Relaxed structures from a DFT study of one Pd atom on free-standing monolayer 1H-MoS2 with two neighbouring empty S columns

They can include metastable forms and reference structures, such as a clean host or a free molecule. Learned potentials proposed many of the starting structures, and made any amorphous part.

A slab (Mo27PdS50), relaxed in r2SCAN+rVV10:
78
Lattice="14.2758 8.2421 0 -14.2758 8.2421 0 0 0 17" pbc="T T F"
S -2.344 4.044 6.734
S 0.737 3.996 6.744
S -5.552 4.12 6.736
S 3.93 4.07 6.739
S 7.149 4.129 6.739
S -0.797 6.843 6.741
S 2.367 6.832 6.74
S -10.46 6.886 6.743
S -7.181 6.878 6.738
S -3.967 6.863 6.736
S 5.562 6.862 6.741
S 8.804 6.9 6.747
S 12.143 7.012 6.717
S -12.113 9.467 6.733
S -8.783 9.609 6.739
S -5.553 9.63 6.738
S -2.362 9.642 6.734
S 0.793 9.619 6.736
S 3.954 9.623 6.738
S 7.161 9.617 6.738
S 10.419 9.623 6.727
S -3.903 12.415 6.742
S 2.311 12.448 6.736
S 5.523 12.374 6.742
S -0.715 12.472 6.728
Mo -2.281 2.227 8.29
Mo 0.646 2.17 8.297
Mo -7.155 5.041 8.288
Mo -3.957 5.017 8.286
Mo -0.799 4.985 8.294
Mo 2.352 4.979 8.29
Mo 5.539 5.016 8.287
Mo 8.765 5.06 8.285
Mo -12.106 7.67 8.296
Mo -8.794 7.79 8.288
Mo -5.566 7.787 8.286
Mo -2.377 7.79 8.287
Mo 0.788 7.773 8.289
Mo 3.959 7.775 8.288
Mo 7.174 7.786 8.289
Mo 10.438 7.832 8.293
Mo -10.399 10.475 8.286
Mo -7.16 10.532 8.285
Mo 5.551 10.534 8.289
Mo 8.762 10.531 8.287
Mo -3.945 10.563 8.285
Mo -0.767 10.573 8.285
Mo 2.358 10.557 8.287
Mo 3.909 13.305 8.291
Mo -2.279 13.361 8.284
Mo 0.794 13.458 8.283
Mo -0.603 15.997 8.286
S -2.356 4.035 9.838
S 0.744 3.997 9.841
S -5.553 4.121 9.837
S 3.932 4.071 9.833
S 7.15 4.128 9.832
S -0.799 6.849 9.839
S 2.369 6.833 9.838
S -10.455 6.886 9.844
S -7.178 6.88 9.837
S -3.969 6.864 9.836
S 5.562 6.86 9.835
S 8.803 6.895 9.83
S -12.104 9.489 9.849
S -8.782 9.614 9.831
S -5.553 9.631 9.832
S -2.361 9.644 9.836
S 0.791 9.622 9.838
S 3.953 9.623 9.838
S 7.162 9.618 9.84
S 10.426 9.627 9.847
S -3.901 12.416 9.827
S 2.304 12.448 9.837
S 5.524 12.374 9.837
S -0.717 12.47 9.838
S -2.106 15.246 9.867
Pd -0.821 1.178 10.283

A slab (Mo27PdS50), relaxed in r2SCAN+rVV10:
78
Lattice="14.2758 8.2421 0 -14.2758 8.2421 0 0 0 17" pbc="T T F"
S 2.141 1.261 6.733
S -2.341 4.02 6.736
S 0.733 3.982 6.743
S -5.549 4.119 6.736
S 3.93 4.074 6.739
S 7.15 4.126 6.738
S -0.798 6.838 6.742
S 2.366 6.826 6.738
S -10.447 6.882 6.745
S -7.176 6.876 6.74
S -3.965 6.855 6.738
S 5.563 6.86 6.738
S 8.8 6.897 6.742
S 12.143 7.009 6.716
S -8.786 9.61 6.739
S -5.553 9.628 6.741
S -2.367 9.635 6.738
S 0.792 9.616 6.736
S 3.96 9.617 6.736
S 7.169 9.618 6.735
S 10.443 9.629 6.728
S -3.898 12.417 6.746
S 2.33 12.432 6.734
S 5.527 12.372 6.742
S -0.733 12.453 6.727
Mo -2.225 2.201 8.283
Mo 0.589 2.166 8.297
Mo 3.871 2.241 8.286
Mo -7.151 5.038 8.289
Mo -3.954 5.005 8.287
Mo -0.799 4.974 8.291
Mo 2.349 4.973 8.289
Mo 5.541 5.017 8.285
Mo 8.764 5.061 8.285
Mo -12.074 7.716 8.298
Mo -8.788 7.789 8.29
Mo -5.563 7.783 8.288
Mo -2.378 7.783 8.289
Mo 0.788 7.767 8.288
Mo 3.96 7.77 8.286
Mo 7.175 7.786 8.285
Mo 10.431 7.83 8.284
Mo 13.553 7.963 8.285
Mo -7.162 10.531 8.286
Mo 2.366 10.549 8.287
Mo 5.557 10.53 8.287
Mo 8.772 10.533 8.285
Mo -3.947 10.562 8.289
Mo -0.775 10.564 8.287
Mo 3.918 13.3 8.295
Mo -2.274 13.365 8.292
Mo 0.788 13.396 8.29
S 2.166 1.258 9.849
S -2.344 4.014 9.837
S 0.735 3.987 9.844
S -5.548 4.117 9.838
S 3.934 4.072 9.831
S 7.15 4.128 9.832
S -0.798 6.839 9.837
S 2.368 6.828 9.837
S -10.443 6.888 9.841
S -7.174 6.877 9.838
S -3.966 6.853 9.838
S 5.564 6.859 9.832
S 8.801 6.898 9.827
S -8.785 9.613 9.833
S -5.554 9.629 9.834
S -2.366 9.636 9.839
S 0.792 9.615 9.837
S 3.959 9.615 9.836
S 7.171 9.617 9.836
S 10.441 9.628 9.837
S -3.903 12.418 9.83
S 2.316 12.426 9.839
S 5.532 12.368 9.839
S -0.726 12.458 9.846
S 12.151 7.037 9.866
Pd 0.607 15.183 10.284
